Relaxed structures from a DFT study of these cases:
- W in place of one Si atom 0.4 Å below the Sc-terminated ScSi(010) surface; axes c < a < b
- W in place of one Si atom 2.1 Å below the Sc-terminated ScSi(010) surface; axes c < a < b
- W in place of one Si atom 5.4 Å below the Sc-terminated ScSi(010) surface; axes c < a < b

They can include metastable forms, forms that only their symmetry keeps from distorting, and reference structures, such as a clean host or a free molecule. Many lattices were held, and may come from another functional. Learned potentials proposed many of the starting structures, and made any amorphous part.

A slab (24 Sc, 23 Si and 1 W atoms), relaxed in rev-vdW-DF2 with the first 16 atoms held:
48
Lattice="7.9506 0 0 -3.9753 7.3165 0 0 0 26.1" pbc="T T F"
Sc 1.988 2.744 5.5
Sc 5.963 2.744 5.5
Sc -1.988 6.402 5.5
Sc 1.988 6.402 5.5
Si 0 0.915 6.062
Si 3.975 0.915 6.062
Si 0 4.573 6.062
Si 3.975 4.573 6.062
Si 0 2.744 7.682
Si 3.975 2.744 7.682
Si 0 6.402 7.682
Si 3.975 6.402 7.682
Sc 1.988 0.915 8.244
Sc 5.963 0.915 8.244
Sc -1.988 4.573 8.244
Sc 1.988 4.573 8.244
Sc -0.001 2.746 10.432
Sc 3.974 2.739 10.432
Sc -0.002 6.4 10.434
Sc 3.974 6.401 10.431
Si 1.983 0.911 10.997
Si 5.965 0.911 10.997
Si -1.993 4.573 10.997
Si 1.989 4.573 10.997
Si 1.986 2.742 12.603
Si 5.961 2.742 12.603
Si -2.001 6.4 12.615
Si 1.998 6.4 12.615
Sc -0.002 0.932 13.186
Sc 3.973 0.9 13.173
Sc -0.002 4.584 13.173
Sc 3.973 4.552 13.186
Sc 1.986 2.741 15.366
Sc 5.961 2.741 15.366
Sc -2.03 6.399 15.392
Sc 2.026 6.399 15.392
Si 3.973 0.906 15.926
Si -0.002 4.576 15.926
Si -0.002 0.905 15.98
Si 3.973 4.576 15.98
Si 3.973 2.718 17.568
Si -0.002 2.762 17.567
Si -0.002 6.399 17.553
W 3.973 6.399 17.734
Sc 1.944 0.879 18.07
Sc 6.002 0.88 18.07
Sc -2.031 4.602 18.069
Sc 2.027 4.602 18.07

A slab (24 Sc, 23 Si and 1 W atoms), relaxed in rev-vdW-DF2 with the first 16 atoms held:
48
Lattice="7.9506 0 0 -3.9753 7.3165 0 0 0 26.1" pbc="T T F"
Sc 1.988 2.744 5.5
Sc 5.963 2.744 5.5
Sc -1.988 6.402 5.5
Sc 1.988 6.402 5.5
Si 0 0.915 6.062
Si 3.975 0.915 6.062
Si 0 4.573 6.062
Si 3.975 4.573 6.062
Si 0 2.744 7.682
Si 3.975 2.744 7.682
Si 0 6.402 7.682
Si 3.975 6.402 7.682
Sc 1.988 0.915 8.244
Sc 5.963 0.915 8.244
Sc -1.988 4.573 8.244
Sc 1.988 4.573 8.244
Sc -0.001 2.743 10.422
Sc 3.974 2.74 10.436
Sc -0.002 6.398 10.439
Sc 3.974 6.39 10.439
Si 1.98 0.899 10.989
Si 5.967 0.9 10.989
Si -1.993 4.578 11
Si 1.989 4.578 11
Si 1.979 2.743 12.565
Si 5.968 2.743 12.565
Si -2 6.394 12.633
Si 1.996 6.394 12.633
Sc -0.002 0.91 13.177
Sc 3.973 0.924 13.183
Sc -0.002 4.582 13.18
Sc 3.973 4.539 13.307
Sc 1.863 2.77 15.282
Sc 6.08 2.77 15.282
Sc -2.009 6.416 15.403
Sc 2.001 6.416 15.402
Si -0.004 0.883 15.941
Si 3.972 1.129 15.952
Si -0.003 4.666 15.96
W 3.971 3.779 16.628
Si -0.004 2.777 17.538
Si 3.97 6.343 17.52
Si -0.004 6.504 17.587
Sc 2.033 1.047 18.046
Sc 5.909 1.047 18.046
Sc -1.961 4.581 18.145
Sc 1.952 4.581 18.145
Si 3.971 2.747 18.921

A slab (24 Sc, 23 Si and 1 W atoms), relaxed in rev-vdW-DF2 with the first 16 atoms held:
48
Lattice="7.9506 0 0 -3.9753 7.3165 0 0 0 26.1" pbc="T T F"
Sc 1.988 2.744 5.5
Sc 5.963 2.744 5.5
Sc -1.988 6.402 5.5
Sc 1.988 6.402 5.5
Si 0 0.915 6.062
Si 3.975 0.915 6.062
Si 0 4.573 6.062
Si 3.975 4.573 6.062
Si 0 2.744 7.682
Si 3.975 2.744 7.682
Si 0 6.402 7.682
Si 3.975 6.402 7.682
Sc 1.988 0.915 8.244
Sc 5.963 0.915 8.244
Sc -1.988 4.573 8.244
Sc 1.988 4.573 8.244
Sc -0.002 6.402 10.412
Sc 3.973 6.402 10.412
Sc 0.041 2.744 10.471
Sc 3.93 2.744 10.471
Si 1.985 0.89 11.018
Si 5.96 0.935 11.002
Si -1.99 4.553 11.001
Si 1.985 4.598 11.018
Si 5.96 2.745 12.618
Si -1.991 6.384 12.57
Si 1.984 6.42 12.57
W 1.984 2.744 12.731
Sc 0.015 0.907 13.2
Sc 3.954 0.907 13.2
Sc 0.015 4.582 13.2
Sc 3.953 4.581 13.2
Sc 5.959 2.746 15.414
Sc -1.992 6.425 15.378
Sc 1.983 6.385 15.378
Sc 1.983 2.746 15.495
Si -0.02 0.904 15.995
Si 3.986 0.904 15.995
Si -0.02 4.589 15.995
Si 3.986 4.589 15.995
Si -0.005 6.405 17.648
Si 3.971 6.405 17.648
Si -0.022 2.746 17.666
Si 3.988 2.746 17.665
Sc 1.983 0.92 18.043
Sc 1.983 4.573 18.043
Sc 5.958 0.903 18.062
Sc -1.992 4.59 18.062
